Relaxed surfaces of ThC (Fm-3m)

Miller indices refer to the conventional cell with roughly a = 5.3 Å. A slab's termination, or an adsorbate's site, needn't be the most stable one. Unless it was free, the lattice is the bulk crystal's, which may come from another functional.

A (100) slab (6 C and 6 Th atoms), relaxed in r2SCAN+rVV10:
12
Lattice="3.7815 0 0 0 3.7815 0 0 0 28.9897" pbc="T T F"
Th 0 0 7.852
C 1.891 1.891 7.993
C 0 0 10.336
Th 1.891 1.891 10.447
Th 0 0 13.173
C 1.891 1.891 13.237
C 0 0 15.753
Th 1.891 1.891 15.817
Th 0 0 18.543
C 1.891 1.891 18.653
C 0 0 20.997
Th 1.891 1.891 21.137
